Relaxed surfaces of Rh2AlSi2 (P-3m1)

Miller indices refer to the conventional cell with roughly a = 4.1 Å, c = 4.9 Å. A slab's termination, or an adsorbate's site, needn't be the most stable one. Unless it was free, the lattice is the bulk crystal's, which may come from another functional.

A (0001) slab (2 Al, 4 Rh and 4 Si atoms), relaxed in r2SCAN:
10
Lattice="4.1081 0 0 -2.054 3.5577 0 0 0 22.674" pbc="T T F"
Si 0 2.372 7.311
Rh 2.054 1.186 8.052
Al 0 0 8.77
Rh 0 2.372 9.759
Si 2.054 1.186 10.533
Si 0 2.372 12.141
Rh 2.054 1.186 12.915
Al 0 0 13.904
Rh 0 2.372 14.622
Si 2.054 1.186 15.363

A (0001) slab with H added as an adsorbate (6 Al, 1 H, 12 Rh and 12 Si atoms), relaxed in r2SCAN with the first 18 atoms held:
31
Lattice="0 7.1154 0 -6.1621 3.5577 0 0 0 22.674" pbc="T T F"
Si -4.108 2.372 6.061
Si 0 2.372 6.061
Si -2.054 5.929 6.061
Rh -2.054 1.186 6.802
Rh -4.108 4.744 6.802
Rh 0 4.744 6.802
Al 0 0 7.52
Al -2.054 3.558 7.52
Al -4.108 7.115 7.52
Rh -4.108 2.372 8.509
Rh 0 2.372 8.509
Rh -2.054 5.929 8.509
Si -2.054 1.186 9.283
Si -4.108 4.744 9.283
Si 0 4.744 9.283
Si -4.108 2.372 10.891
Si 0 2.372 10.891
Si -2.054 5.929 10.891
Rh -2.053 1.186 11.639
Rh 0 4.744 11.639
Rh -4.108 4.743 11.653
Al -6.148 3.566 12.701
Al -2.068 3.566 12.696
Al -4.108 7.099 12.696
Rh -0.009 2.378 13.329
Rh -2.045 5.935 13.329
Rh -4.108 9.476 13.329
Si -2.055 1.186 14.111
Si 0 4.743 14.111
Si -4.107 4.744 14.273
H -4.109 4.743 15.765

A (0001) slab with H added as an adsorbate (6 Al, 1 H, 12 Rh and 12 Si atoms), relaxed in r2SCAN with the first 18 atoms held:
31
Lattice="0 7.1154 0 -6.1621 3.5577 0 0 0 22.674" pbc="T T F"
Si -4.108 2.372 6.061
Si 0 2.372 6.061
Si -2.054 5.929 6.061
Rh -2.054 1.186 6.802
Rh -4.108 4.744 6.802
Rh 0 4.744 6.802
Al 0 0 7.52
Al -2.054 3.558 7.52
Al -4.108 7.115 7.52
Rh -4.108 2.372 8.509
Rh 0 2.372 8.509
Rh -2.054 5.929 8.509
Si -2.054 1.186 9.283
Si -4.108 4.744 9.283
Si 0 4.744 9.283
Si -4.108 2.372 10.891
Si 0 2.372 10.891
Si -2.054 5.929 10.891
Rh -2.028 1.204 11.68
Rh -0.003 4.712 11.68
Rh -4.13 4.756 11.695
Al 0 0.008 12.576
Al -2.049 3.555 12.583
Al -4.115 7.111 12.576
Rh -2.06 5.936 13.383
Rh -4.117 9.489 13.383
Rh -0.029 2.389 13.468
Si -3.998 4.68 14.134
Si -0.02 4.798 14.095
Si -2.111 8.292 14.095
H -5.313 5.439 14.883

A (0001) slab (6 Al, 12 Rh and 12 Si atoms), relaxed in HSE06+D4 with the first 18 atoms held:
30
Lattice="0 7.1154 0 -6.1621 3.5577 0 0 0 22.674" pbc="T T F"
Si -4.108 2.372 6.061
Si 0 2.372 6.061
Si -2.054 5.929 6.061
Rh -2.054 1.186 6.802
Rh -4.108 4.744 6.802
Rh 0 4.744 6.802
Al 0 0 7.52
Al -2.054 3.558 7.52
Al -4.108 7.115 7.52
Rh -4.108 2.372 8.509
Rh 0 2.372 8.509
Rh -2.054 5.929 8.509
Si -2.054 1.186 9.283
Si -4.108 4.744 9.283
Si 0 4.744 9.283
Si -4.108 2.372 10.891
Si 0 2.372 10.891
Si -2.054 5.929 10.891
Rh -2.054 1.186 11.649
Rh -4.108 4.744 11.649
Rh 0 4.744 11.649
Al 0 0 12.54
Al -2.054 3.558 12.54
Al -4.108 7.115 12.54
Rh -4.108 2.372 13.315
Rh 0 2.372 13.315
Rh -2.054 5.929 13.315
Si -2.054 1.186 14.056
Si -4.108 4.744 14.056
Si 0 4.744 14.056

A (0001) slab with H added as an adsorbate (6 Al, 1 H, 12 Rh and 12 Si atoms), relaxed in HSE06+D4 with the first 18 atoms held:
31
Lattice="0 7.1154 0 -6.1621 3.5577 0 0 0 22.674" pbc="T T F"
Si -4.108 2.372 6.061
Si 0 2.372 6.061
Si -2.054 5.929 6.061
Rh -2.054 1.186 6.802
Rh -4.108 4.744 6.802
Rh 0 4.744 6.802
Al 0 0 7.52
Al -2.054 3.558 7.52
Al -4.108 7.115 7.52
Rh -4.108 2.372 8.509
Rh 0 2.372 8.509
Rh -2.054 5.929 8.509
Si -2.054 1.186 9.283
Si -4.108 4.744 9.283
Si 0 4.744 9.283
Si -4.108 2.372 10.891
Si 0 2.372 10.891
Si -2.054 5.929 10.891
Rh -2.053 1.186 11.627
Rh 0 4.744 11.627
Rh -4.108 4.743 11.658
Al -6.146 3.567 12.614
Al -2.07 3.567 12.609
Al -4.108 7.097 12.609
Rh -0.018 2.382 13.284
Rh -2.036 5.94 13.284
Rh -4.108 9.466 13.284
Si -2.055 1.186 14.066
Si 0 4.743 14.066
Si -4.107 4.744 14.214
H -4.109 4.743 15.702

A (0001) slab with H added as an adsorbate (6 Al, 1 H, 12 Rh and 12 Si atoms), relaxed in HSE06+D4 with the first 18 atoms held:
31
Lattice="0 7.1154 0 -6.1621 3.5577 0 0 0 22.674" pbc="T T F"
Si -4.108 2.372 6.061
Si 0 2.372 6.061
Si -2.054 5.929 6.061
Rh -2.054 1.186 6.802
Rh -4.108 4.744 6.802
Rh 0 4.744 6.802
Al 0 0 7.52
Al -2.054 3.558 7.52
Al -4.108 7.115 7.52
Rh -4.108 2.372 8.509
Rh 0 2.372 8.509
Rh -2.054 5.929 8.509
Si -2.054 1.186 9.283
Si -4.108 4.744 9.283
Si 0 4.744 9.283
Si -4.108 2.372 10.891
Si 0 2.372 10.891
Si -2.054 5.929 10.891
Rh -2.038 1.214 11.65
Rh -0.017 4.716 11.65
Rh -4.152 4.769 11.665
Al -0.006 0.011 12.5
Al -2.059 3.561 12.474
Al -4.121 7.116 12.5
Rh -4.117 2.378 13.305
Rh -2.064 5.934 13.305
Rh -0.047 2.399 13.39
Si -0.043 4.805 14.034
Si -2.129 8.308 14.034
Si -3.986 4.673 14.078
H -5.268 5.414 14.811
